Relaxed structures from a DFT study of Si on As's site at the Ga core of the 30° Shockley partial in GaAs (F-43m)

They can include metastable forms and reference structures, such as a clean host or a free molecule. Learned potentials proposed many of the starting structures, and made any amorphous part.

The defect in the dipole's cell (As287Ga288Si, charge -1), relaxed in r2SCAN:
576
Lattice="21.4436 -19.6645 0.9696 20.3312 19.6645 -0.8532 0 0 16.0337" pbc="T T T"
As 12.494 9.41 -0.362
Ga 28.724 10.222 -0.286
As 17.197 6.135 -0.184
As 24.153 6.121 -0.152
Ga 19.518 6.943 -0.151
Ga 26.46 6.934 -0.206
As 19.49 9.394 -0.163
As 26.427 9.386 -0.209
Ga 14.83 10.223 -0.233
Ga 21.806 10.21 -0.158
As 14.858 12.679 -0.209
Ga 24.112 13.479 -0.15
As 21.914 2.85 -0.072
Ga 17.261 3.685 -0.118
Ga 24.221 3.668 -0.098
As 21.804 12.664 -0.123
Ga 17.192 13.497 -0.128
As 17.246 15.939 -0.059
As 24.135 15.933 -0.076
Ga 22.026 0.398 0.045
Ga 19.571 16.788 -0.016
As 12.969 -0.455 0.142
Ga 15.214 0.416 0.053
Ga 26.862 -2.859 0.235
Ga 12.986 -2.916 0.288
As 31.646 -3.582 0.391
Ga 10.729 -6.305 0.47
Ga 31.624 -6.062 0.49
As 10.757 -3.896 0.477
As 8.392 -7.008 0.596
Ga 6.096 -2.9 0.72
Ga 34.012 -2.796 0.846
As 6.139 -0.425 0.86
Ga 3.898 0.441 0.966
As 41.221 -0.416 1.111
Ga 38.9 0.386 1.091
As 4.217 2.885 1.204
As 34.153 -0.354 1.268
Ga 6.576 3.688 1.266
As 6.635 6.146 1.369
Ga 34.498 3.746 1.499
As 34.527 6.191 1.54
Ga 8.979 6.934 1.556
Ga 11.329 10.261 1.615
As 11.427 2.812 1.682
As 32.195 2.99 1.677
As 13.689 6.134 1.72
Ga 29.913 6.992 1.671
As 29.892 9.433 1.694
As 9.583 -0.621 1.764
Ga 13.742 3.678 1.797
Ga 27.684 3.674 1.849
As 27.625 6.132 1.79
Ga 16.018 6.95 1.805
As 16.002 9.404 1.784
As 22.962 9.388 1.842
Ga 18.33 10.213 1.84
Ga 25.272 10.201 1.804
As 25.263 12.653 1.835
As 18.433 2.858 1.91
As 25.384 2.854 1.91
Ga 20.747 3.671 1.92
As 20.682 6.122 1.861
Ga 22.995 6.936 1.852
As 18.343 12.664 1.876
Ga 20.659 13.49 1.895
As 23.219 -0.421 2.047
As 30.04 -0.409 1.956
Ga 25.521 0.401 2.008
As 20.709 15.944 1.976
Ga 23.023 16.775 1.959
As 16.277 -0.414 2.113
Ga 11.765 0.398 2.075
Ga 18.575 0.409 2.069
As 18.734 -16.804 2.213
Ga 21.031 -15.962 2.176
As 21.042 -3.685 2.19
Ga 16.408 -2.867 2.217
Ga 23.355 -2.871 2.191
As 21.105 -13.504 2.252
Ga 16.5 -12.671 2.312
Ga 23.421 -12.685 2.261
As 16.501 -10.219 2.337
As 23.448 -10.228 2.289
Ga 18.809 -9.406 2.291
Ga 25.771 -9.414 2.332
As 18.787 -6.952 2.274
As 25.766 -6.957 2.305
Ga 21.099 -6.138 2.257
As 14.115 -3.703 2.307
As 28.052 -3.678 2.283
Ga 30.376 -2.822 2.316
Ga 14.155 -6.158 2.353
Ga 28.092 -6.134 2.376
Ga 9.555 -3.009 2.408
Ga 32.175 0.644 2.376
As 30.449 -10.255 2.482
Ga 11.877 -9.442 2.467
As 11.861 -6.998 2.496
As 32.796 -6.929 2.532
Ga 7.233 -6.201 2.615
As 7.25 -3.756 2.669
Ga 7.493 0.415 2.746
Ga 35.14 -6.139 2.752
As 35.198 -3.684 2.835
Ga 37.56 -2.879 2.927
As 2.839 -0.425 2.981
Ga 0.551 0.414 3.032
As 37.805 -0.428 3.139
Ga 35.515 0.352 3.231
As 7.795 2.83 3.259
As 35.62 2.85 3.457
Ga 10.167 3.59 3.608
As 10.163 6.075 3.593
Ga 33.382 6.989 3.562
As 12.495 9.41 3.648
Ga 31.089 3.843 3.687
As 31.052 6.26 3.68
Ga 12.492 6.937 3.698
Ga 28.738 10.223 3.718
As 14.927 2.856 3.845
As 28.844 2.859 3.842
As 17.191 6.126 3.826
Ga 26.468 6.945 3.799
As 19.493 9.39 3.845
As 26.433 9.397 3.797
Ga 14.829 10.227 3.775
As 14.849 12.688 3.803
As 21.919 2.852 3.933
Ga 17.254 3.673 3.894
Ga 24.222 3.669 3.908
As 24.161 6.123 3.854
Ga 19.515 6.938 3.859
Ga 21.81 10.21 3.851
As 21.819 12.666 3.885
Ga 17.183 13.493 3.88
Ga 24.131 13.487 3.858
As 24.183 15.946 3.93
Ga 22.061 0.402 4.041
Ga 28.914 0.378 3.98
As 17.235 15.946 3.971
Ga 19.562 16.777 3.994
As 19.766 -0.417 4.063
As 26.626 -0.423 4.058
Ga 15.056 0.412 4.087
As 22.184 -16.785 4.173
Ga 17.584 -15.97 4.223
Ga 24.508 -15.955 4.185
As 17.576 -3.689 4.218
As 24.529 -3.692 4.219
Ga 19.878 -2.869 4.185
As 12.732 -0.434 4.198
As 17.638 -13.507 4.3
As 24.582 -13.498 4.269
Ga 19.946 -12.687 4.263
Ga 26.912 -12.684 4.332
As 19.963 -10.228 4.293
Ga 22.279 -9.412 4.29
As 15.326 -6.962 4.342
As 22.264 -6.956 4.271
Ga 17.629 -6.141 4.28
Ga 24.584 -6.145 4.294
Ga 12.939 -2.883 4.3
Ga 26.849 -2.867 4.252
As 13.049 -10.239 4.44
As 26.949 -10.222 4.35
Ga 15.349 -9.412 4.352
As 29.299 -6.931 4.407
As 31.662 -3.58 4.396
Ga 29.284 -9.404 4.459
Ga 10.671 -6.142 4.488
Ga 31.632 -6.061 4.497
As 10.637 -3.661 4.5
As 8.384 -6.993 4.604
Ga 6.169 -2.902 4.723
Ga 34.049 -2.841 4.847
As 6.421 -0.438 4.819
Ga 4.093 0.415 4.939
Ga 32.256 0.648 4.857
As 41.152 -0.423 5.128
Ga 38.856 0.407 5.198
As 4.249 2.873 5.203
As 34.381 -0.428 5.271
Ga 6.594 3.678 5.261
As 6.646 6.14 5.365
Ga 34.518 3.746 5.48
As 34.535 6.19 5.545
As 32.231 2.974 5.638
Ga 8.985 6.934 5.557
Ga 11.329 10.262 5.624
As 11.385 2.788 5.714
As 13.678 6.117 5.733
Ga 29.905 7.004 5.709
As 29.89 9.442 5.715
Ga 13.723 3.654 5.815
Ga 27.674 3.68 5.828
As 27.619 6.137 5.799
Ga 16.011 6.94 5.813
As 15.999 9.397 5.79
Ga 18.328 10.21 5.845
Ga 25.271 10.196 5.814
As 25.258 12.646 5.85
As 30.242 -0.352 5.949
As 18.439 2.858 5.916
As 25.376 2.854 5.919
Ga 20.751 3.669 5.927
As 20.684 6.12 5.868
Ga 22.997 6.933 5.858
As 22.962 9.385 5.851
As 18.344 12.664 5.879
Ga 20.664 13.488 5.897
Ga 18.593 0.409 6.041
Ga 25.481 0.4 6.047
As 20.718 15.943 5.975
Ga 23.032 16.78 5.952
As 16.302 -0.419 6.06
As 23.19 -0.424 6.075
As 18.714 -16.791 6.221
Ga 21.028 -15.962 6.187
As 21.038 -3.687 6.205
Ga 16.41 -2.871 6.21
Ga 23.349 -2.874 6.203
As 21.099 -13.503 6.262
Ga 16.505 -12.669 6.318
Ga 23.417 -12.679 6.271
As 16.502 -10.217 6.349
As 23.448 -10.222 6.298
Ga 18.81 -9.406 6.303
Ga 25.774 -9.407 6.342
As 18.785 -6.952 6.288
As 25.774 -6.948 6.313
Ga 14.16 -6.161 6.347
Ga 21.097 -6.14 6.269
As 14.118 -3.707 6.285
As 28.075 -3.659 6.287
Ga 30.404 -2.785 6.318
Ga 11.625 0.387 6.272
Ga 11.877 -9.444 6.443
As 11.864 -7.002 6.438
Ga 28.104 -6.12 6.383
As 30.451 -10.256 6.489
As 32.791 -6.929 6.544
Ga 7.228 -6.214 6.634
Ga 9.523 -3.007 6.626
As 7.226 -3.773 6.716
Ga 35.134 -6.142 6.775
As 35.177 -3.685 6.876
As 2.872 -0.417 6.914
Ga 7.353 0.436 6.948
Ga 37.531 -2.877 6.957
Ga 0.577 0.416 6.992
As 37.707 -0.42 7.201
As 9.518 -0.614 7.257
Ga 35.411 0.437 7.335
As 7.758 2.856 7.288
As 35.601 2.898 7.481
Ga 10.146 3.607 7.631
As 10.154 6.086 7.605
Ga 33.375 6.99 7.568
Ga 31.09 3.727 7.673
As 31.07 6.181 7.677
Ga 12.488 6.939 7.707
As 12.495 9.411 7.655
Ga 28.724 10.223 7.731
As 28.816 2.883 7.839
As 17.197 6.134 7.833
Ga 26.46 6.934 7.812
As 26.427 9.386 7.808
Ga 14.832 10.221 7.783
As 14.857 12.679 7.811
Ga 28.999 0.436 7.912
As 21.914 2.85 7.945
As 14.948 2.855 7.851
Ga 17.262 3.684 7.898
Ga 24.22 3.668 7.919
As 24.153 6.12 7.865
Ga 19.519 6.941 7.865
As 19.491 9.392 7.852
Ga 21.807 10.208 7.859
As 21.806 12.662 7.895
Ga 17.191 13.491 7.885
Ga 24.115 13.478 7.867
As 24.137 15.932 7.943
As 26.697 -0.411 8.032
As 17.251 15.944 7.973
Ga 19.581 16.779 7.999
As 19.722 -0.416 8.082
Ga 15.214 0.416 8.07
Ga 22.025 0.398 8.062
As 22.191 -16.786 8.173
Ga 17.582 -15.965 8.249
Ga 24.517 -15.958 8.183
As 17.559 -3.685 8.228
As 24.539 -3.685 8.225
Ga 19.864 -2.867 8.195
As 12.97 -0.454 8.159
As 17.637 -13.504 8.311
As 24.585 -13.501 8.269
Ga 19.947 -12.686 8.276
Ga 26.918 -12.695 8.333
As 19.966 -10.227 8.302
Ga 22.282 -9.41 8.3
As 22.269 -6.955 8.279
Ga 17.617 -6.139 8.29
Ga 24.59 -6.14 8.301
Ga 12.987 -2.916 8.305
Ga 26.86 -2.859 8.252
As 13.028 -10.222 8.447
As 26.95 -10.23 8.357
Ga 15.337 -9.412 8.361
As 15.31 -6.958 8.353
As 29.294 -6.935 8.417
As 31.645 -3.584 8.41
Ga 29.282 -9.408 8.466
Ga 10.729 -6.305 8.488
Ga 31.625 -6.064 8.511
As 10.757 -3.895 8.494
As 8.392 -7.007 8.614
Ga 6.098 -2.9 8.737
Ga 34.006 -2.805 8.88
As 6.142 -0.426 8.876
Ga 3.902 0.441 8.984
As 41.223 -0.423 9.117
Ga 38.926 0.404 9.18
As 4.219 2.885 9.221
As 34.164 -0.366 9.299
Ga 6.578 3.688 9.284
As 6.635 6.146 9.386
Ga 34.496 3.739 9.528
As 34.527 6.185 9.554
Ga 8.979 6.933 9.573
Ga 11.328 10.259 9.633
As 11.427 2.811 9.7
As 32.192 2.995 9.689
As 13.689 6.133 9.737
Ga 29.911 6.993 9.69
As 29.892 9.434 9.712
As 9.583 -0.621 9.783
Ga 13.742 3.678 9.814
As 27.624 6.132 9.807
Ga 16.018 6.949 9.822
As 16.002 9.403 9.801
Ga 25.272 10.201 9.821
As 18.433 2.858 9.927
As 25.383 2.854 9.927
Ga 20.747 3.671 9.937
Ga 27.683 3.675 9.866
As 20.681 6.123 9.879
Ga 22.994 6.936 9.87
As 22.962 9.389 9.86
Ga 18.329 10.214 9.853
As 18.341 12.665 9.89
As 25.263 12.653 9.853
Ga 20.658 13.491 9.91
As 30.041 -0.412 9.968
Ga 25.52 0.401 10.025
As 20.706 15.945 9.998
Ga 23.02 16.775 9.976
As 16.277 -0.414 10.131
As 23.218 -0.421 10.064
Ga 11.765 0.398 10.092
Ga 18.575 0.41 10.086
As 18.728 -16.793 10.229
Ga 21.038 -15.964 10.195
As 21.041 -3.686 10.207
Ga 16.408 -2.866 10.234
Ga 23.355 -2.872 10.208
As 21.103 -13.505 10.27
Ga 16.498 -12.671 10.331
Ga 23.421 -12.687 10.279
As 23.447 -10.229 10.306
Ga 18.809 -9.407 10.308
Ga 25.771 -9.415 10.349
As 18.787 -6.953 10.291
As 25.765 -6.958 10.322
Ga 21.099 -6.139 10.274
As 14.116 -3.703 10.324
As 28.051 -3.679 10.299
Ga 30.375 -2.824 10.338
As 16.5 -10.219 10.352
Ga 14.155 -6.157 10.37
Ga 28.091 -6.135 10.393
Ga 9.555 -3.009 10.426
Ga 32.17 0.653 10.39
As 30.449 -10.256 10.5
Ga 11.877 -9.442 10.484
As 11.861 -6.998 10.513
As 32.795 -6.931 10.551
Ga 7.233 -6.201 10.633
As 7.25 -3.756 10.688
Ga 35.139 -6.142 10.775
Ga 7.493 0.414 10.765
As 35.194 -3.688 10.862
Ga 37.556 -2.883 10.964
As 2.833 -0.425 10.99
Ga 0.544 0.415 11.061
As 37.805 -0.433 11.168
Ga 35.514 0.344 11.275
As 7.794 2.828 11.276
As 35.62 2.846 11.482
Ga 10.166 3.589 11.625
As 10.162 6.074 11.61
Ga 33.382 6.986 11.579
Ga 31.09 3.842 11.707
As 31.052 6.259 11.696
Ga 12.491 6.935 11.715
As 12.494 9.408 11.665
Ga 28.738 10.222 11.736
As 17.191 6.127 11.843
Ga 26.468 6.945 11.817
As 26.433 9.398 11.815
Ga 14.827 10.227 11.793
As 14.847 12.684 11.823
As 14.927 2.857 11.862
As 28.844 2.858 11.858
Ga 17.254 3.674 11.911
Ga 24.222 3.669 11.925
As 24.161 6.123 11.871
Ga 19.514 6.94 11.875
As 19.491 9.394 11.861
Ga 21.807 10.213 11.868
As 21.815 12.669 11.903
Ga 17.182 13.496 11.895
Ga 24.127 13.488 11.874
As 24.178 15.947 11.948
Ga 28.916 0.377 11.994
As 21.918 2.853 11.95
As 17.225 15.936 12.004
Ga 19.544 16.787 12.013
As 19.766 -0.417 12.08
As 26.627 -0.423 12.073
Ga 15.056 0.413 12.104
Ga 22.061 0.402 12.059
As 22.182 -16.784 12.193
Ga 24.507 -15.955 12.202
As 17.576 -3.689 12.234
As 24.53 -3.692 12.236
Ga 19.878 -2.869 12.202
As 12.732 -0.434 12.216
Ga 17.582 -15.969 12.259
As 17.637 -13.506 12.316
As 24.581 -13.498 12.286
Ga 19.946 -12.686 12.284
Ga 26.911 -12.685 12.349
As 19.963 -10.227 12.31
Ga 22.278 -9.412 12.307
As 22.263 -6.956 12.288
Ga 17.63 -6.141 12.297
Ga 24.584 -6.145 12.311
Ga 12.939 -2.883 12.317
Ga 26.849 -2.868 12.269
As 26.948 -10.223 12.367
Ga 15.349 -9.413 12.369
As 15.326 -6.963 12.358
As 29.297 -6.934 12.424
As 31.661 -3.584 12.413
As 13.049 -10.241 12.455
Ga 29.282 -9.405 12.476
Ga 10.67 -6.142 12.505
Ga 31.628 -6.064 12.516
As 10.636 -3.662 12.518
As 8.383 -6.993 12.621
Ga 6.165 -2.902 12.74
As 6.415 -0.438 12.834
Ga 34.047 -2.837 12.879
Ga 32.262 0.642 12.87
Ga 4.085 0.414 12.956
As 41.133 -0.413 13.138
As 4.245 2.872 13.22
As 34.375 -0.43 13.309
Ga 38.819 0.395 13.283
Ga 6.59 3.676 13.277
As 6.644 6.138 13.382
Ga 34.519 3.746 13.509
As 34.535 6.19 13.561
Ga 8.982 6.931 13.574
Ga 11.325 10.259 13.64
As 11.384 2.788 13.731
As 32.232 2.969 13.653
Ga 29.907 7.001 13.728
As 29.89 9.44 13.731
Ga 13.722 3.654 13.832
Ga 27.675 3.679 13.845
As 13.677 6.116 13.751
As 27.62 6.136 13.815
Ga 16.01 6.941 13.83
As 15.998 9.397 13.807
Ga 25.27 10.197 13.831
As 18.439 2.858 13.933
As 25.377 2.854 13.936
Ga 20.751 3.671 13.943
As 20.683 6.123 13.885
Ga 22.996 6.935 13.875
As 22.961 9.387 13.867
Ga 18.326 10.213 13.862
As 25.256 12.647 13.866
As 18.341 12.665 13.896
Ga 20.658 13.495 13.914
As 30.244 -0.353 13.962
As 20.709 15.949 13.991
Ga 23.023 16.783 13.969
As 16.302 -0.419 14.077
As 23.192 -0.423 14.091
Ga 18.594 0.409 14.058
Ga 25.484 0.4 14.063
As 18.722 -16.79 14.238
Ga 21.023 -15.955 14.207
As 21.038 -3.687 14.221
Ga 16.41 -2.872 14.227
Ga 23.35 -2.873 14.22
As 21.102 -13.498 14.28
Ga 16.505 -12.67 14.339
Ga 23.417 -12.676 14.289
As 23.449 -10.219 14.315
Ga 18.81 -9.405 14.32
As 18.786 -6.952 14.305
As 25.774 -6.947 14.33
Ga 21.097 -6.139 14.286
As 14.118 -3.708 14.302
As 28.075 -3.659 14.304
Ga 30.405 -2.786 14.333
Ga 11.624 0.387 14.289
As 16.502 -10.217 14.366
Ga 25.775 -9.406 14.36
Ga 14.16 -6.161 14.363
Ga 28.104 -6.12 14.4
As 30.448 -10.259 14.506
Ga 11.878 -9.446 14.459
As 11.864 -7.003 14.454
As 32.788 -6.934 14.56
Ga 9.521 -3.008 14.643
Ga 7.226 -6.213 14.651
As 7.224 -3.773 14.733
Ga 35.127 -6.137 14.792
As 35.19 -3.693 14.89
As 2.866 -0.415 14.931
Ga 37.529 -2.793 14.974
Ga 0.565 0.407 15.008
Ga 7.348 0.435 14.964
Si 37.702 -0.417 15.221
As 9.515 -0.614 15.272
As 7.756 2.855 15.305
Ga 35.489 0.418 15.368
As 35.599 2.897 15.501
Ga 10.145 3.607 15.647
As 10.153 6.085 15.622
Ga 33.376 6.99 15.585
Ga 31.094 3.721 15.692
As 31.073 6.176 15.695
Ga 12.487 6.939 15.724
Ga 29.003 0.437 15.928
As 14.948 2.855 15.868
As 28.818 2.882 15.856
As 26.7 -0.411 16.049
As 19.723 -0.415 16.098
As 22.187 -16.789 16.19
Ga 24.51 -15.959 16.2
As 17.56 -3.684 16.245
As 24.54 -3.684 16.242
Ga 19.865 -2.867 16.211
Ga 17.582 -15.969 16.268
As 17.638 -13.504 16.33
As 24.585 -13.501 16.286
Ga 19.945 -12.683 16.294
As 19.967 -10.225 16.319
Ga 22.282 -9.408 16.317
As 22.27 -6.953 16.296
Ga 17.617 -6.139 16.307
Ga 24.591 -6.139 16.318
Ga 26.917 -12.695 16.35
As 26.949 -10.23 16.374
Ga 15.337 -9.412 16.378
As 15.311 -6.959 16.37
As 29.294 -6.935 16.433
As 13.028 -10.222 16.464
Ga 29.282 -9.408 16.482
